Relaxed surfaces of Pr2Mn3Cu9As7 (P-6)

Miller indices refer to the conventional cell with roughly a = 9.9 Å, c = 4.0 Å. A slab's termination, or an adsorbate's site, needn't be the most stable one. Unless it was free, the lattice is the bulk crystal's, which may come from another functional.

A (10-10) slab (7 As, 9 Cu, 3 Mn and 2 Pr atoms, net moment 4.1 μB), relaxed in RPBE with the first 11 atoms held:
21
Lattice="4.0452 0 0 0 10.0417 0 0 0 22.8759" pbc="T T F"
As 2.023 7.313 6.55
Cu 2.023 9.735 6.807
Pr 0 5.171 7.193
As 0 0.946 7.503
Cu 2.023 2.301 7.575
Cu 0 8.297 7.685
Cu 2.023 6.663 9.069
As 2.023 4.152 9.171
Cu 0 2.664 9.48
Pr 2.023 10.026 9.873
As 0 7.678 10.212
Mn 0 5.181 10.813
Cu 2.023 3.005 11.404
Cu 2.023 7.256 11.696
As 0 1.463 11.799
Cu 0 9.024 12.438
Cu 2.023 0.555 12.943
As 2.023 5.056 12.96
Mn 0 3.619 13.094
Mn 0 6.651 13.485
As 2.023 8.422 13.99

A (10-10) slab (7 As, 9 Cu, 3 Mn and 2 Pr atoms, net moment 4.1 μB), relaxed in RPBE with the first 11 atoms held:
21
Lattice="4.0452 0 0 0 10.0417 0 0 0 22.8759" pbc="T T F"
As 2.023 8.399 6.379
Mn 0 6.629 6.886
Mn 0 3.587 7.274
Cu 2.023 0.534 7.425
As 2.023 5.028 7.421
Cu 0 9.004 7.93
As 0 1.442 8.573
Cu 2.023 7.241 8.678
Cu 2.023 2.968 9.003
Mn 0 5.166 9.517
As 0 7.678 10.164
Pr 2.023 9.987 10.498
Cu 0 2.581 10.84
As 2.023 4.196 11.189
Cu 2.023 6.769 11.371
Cu 2.023 2.31 12.74
Cu 0 8.302 12.715
As 0 0.954 12.864
Pr 0 5.171 13.169
Cu 2.023 9.747 13.569
As 2.023 7.325 13.871

A (10-10) slab with H added as an adsorbate (14 As, 18 Cu, 1 H, 6 Mn and 4 Pr atoms, net moment 8.1 μB), relaxed in RPBE with the first 22 atoms held:
43
Lattice="8.0904 0 0 0 10.0417 0 0 0 22.8759" pbc="T T F"
As 2.023 8.399 6.379
As 6.068 8.399 6.379
Mn 0 6.629 6.886
Mn 4.045 6.629 6.886
Mn 0 3.587 7.274
Mn 4.045 3.587 7.274
Cu 2.023 0.534 7.425
Cu 6.068 0.534 7.425
As 2.023 5.028 7.421
As 6.068 5.028 7.421
Cu 0 9.004 7.93
Cu 4.045 9.004 7.93
As 0 1.442 8.573
As 4.045 1.442 8.573
Cu 2.023 7.241 8.678
Cu 6.068 7.241 8.678
Cu 2.023 2.968 9.003
Cu 6.068 2.968 9.003
Mn 0 5.166 9.517
Mn 4.045 5.166 9.517
As 0 7.678 10.164
As 4.045 7.678 10.164
Pr 2.023 10.016 10.55
Pr 6.068 9.972 10.508
Cu 0.01 2.578 10.875
Cu 4.035 2.578 10.875
As 2.023 4.204 11.114
As 6.068 4.188 11.224
Cu 6.068 6.748 11.407
Cu 2.023 6.763 11.38
Cu 6.068 2.261 12.735
Cu 4.055 8.229 12.725
Cu 8.081 8.229 12.725
As 0.015 0.923 12.845
As 4.03 0.923 12.845
Cu 2.023 2.421 13.108
Pr 0.092 5.043 13.238
Pr 3.953 5.043 13.238
Cu 2.023 9.719 13.574
Cu 6.068 9.704 13.559
As 2.023 7.318 13.878
As 6.068 7.27 13.892
H 2.023 3.708 14.191

A (10-10) slab with S added as an adsorbate (14 As, 18 Cu, 6 Mn, 4 Pr and 1 S atoms, net moment 8 μB), relaxed in RPBE with the first 22 atoms held:
43
Lattice="8.0904 0 0 0 10.0417 0 0 0 22.8759" pbc="T T F"
As 2.023 8.399 6.379
As 6.068 8.399 6.379
Mn 0 6.629 6.886
Mn 4.045 6.629 6.886
Mn 0 3.587 7.274
Mn 4.045 3.587 7.274
Cu 2.023 0.534 7.425
Cu 6.068 0.534 7.425
As 2.023 5.028 7.421
As 6.068 5.028 7.421
Cu 0 9.004 7.93
Cu 4.045 9.004 7.93
As 0 1.442 8.573
As 4.045 1.442 8.573
Cu 2.023 7.241 8.678
Cu 6.068 7.241 8.678
Cu 2.023 2.968 9.003
Cu 6.068 2.968 9.003
Mn 0 5.166 9.517
Mn 4.045 5.166 9.517
As 0 7.678 10.164
As 4.045 7.678 10.164
Pr 6.068 9.975 10.503
Pr 2.023 10.02 10.563
Cu 0.003 2.627 10.873
Cu 4.042 2.627 10.873
As 2.023 4.185 11.159
As 6.068 4.23 11.236
Cu 2.023 6.732 11.356
Cu 6.068 6.764 11.412
Cu 6.068 2.295 12.695
Cu 4.075 8.284 12.701
Cu 8.06 8.284 12.701
As 4.055 0.909 12.789
As 8.081 0.909 12.789
Cu 2.023 2.323 13.161
Pr 0.128 5.057 13.387
Pr 3.917 5.057 13.387
Cu 2.023 9.786 13.583
Cu 6.068 9.756 13.587
As 2.023 7.417 13.795
As 6.068 7.33 13.878
S 2.023 3.781 14.944

A (10-10) slab (14 As, 18 Cu, 6 Mn and 4 Pr atoms, net moment 8 μB), relaxed in RPBE with the first 22 atoms held:
42
Lattice="8.0904 0 0 0 10.0417 0 0 0 22.8759" pbc="T T F"
As 2.023 8.399 6.379
As 6.068 8.399 6.379
Mn 0 6.629 6.886
Mn 4.045 6.629 6.886
Mn 0 3.587 7.274
Mn 4.045 3.587 7.274
Cu 2.023 0.534 7.425
Cu 6.068 0.534 7.425
As 2.023 5.028 7.421
As 6.068 5.028 7.421
Cu 0 9.004 7.93
Cu 4.045 9.004 7.93
As 0 1.442 8.573
As 4.045 1.442 8.573
Cu 2.023 7.241 8.678
Cu 6.068 7.241 8.678
Cu 2.023 2.968 9.003
Cu 6.068 2.968 9.003
Mn 0 5.166 9.517
Mn 4.045 5.166 9.517
As 0 7.678 10.164
As 4.045 7.678 10.164
Pr 2.023 9.996 10.494
Pr 6.068 9.993 10.488
Cu 4.046 2.592 10.834
Cu 8.089 2.592 10.834
As 2.023 4.212 11.184
As 6.068 4.212 11.186
Cu 2.023 6.804 11.38
Cu 6.068 6.791 11.375
Cu 2.023 2.325 12.729
Cu 6.068 2.321 12.723
Cu 0.001 8.31 12.719
Cu 4.045 8.31 12.719
As 0.001 0.966 12.866
As 4.044 0.966 12.866
Pr 0.001 5.185 13.165
Pr 4.044 5.185 13.165
Cu 6.068 9.76 13.55
Cu 2.023 9.763 13.565
As 2.023 7.34 13.879
As 6.068 7.339 13.876
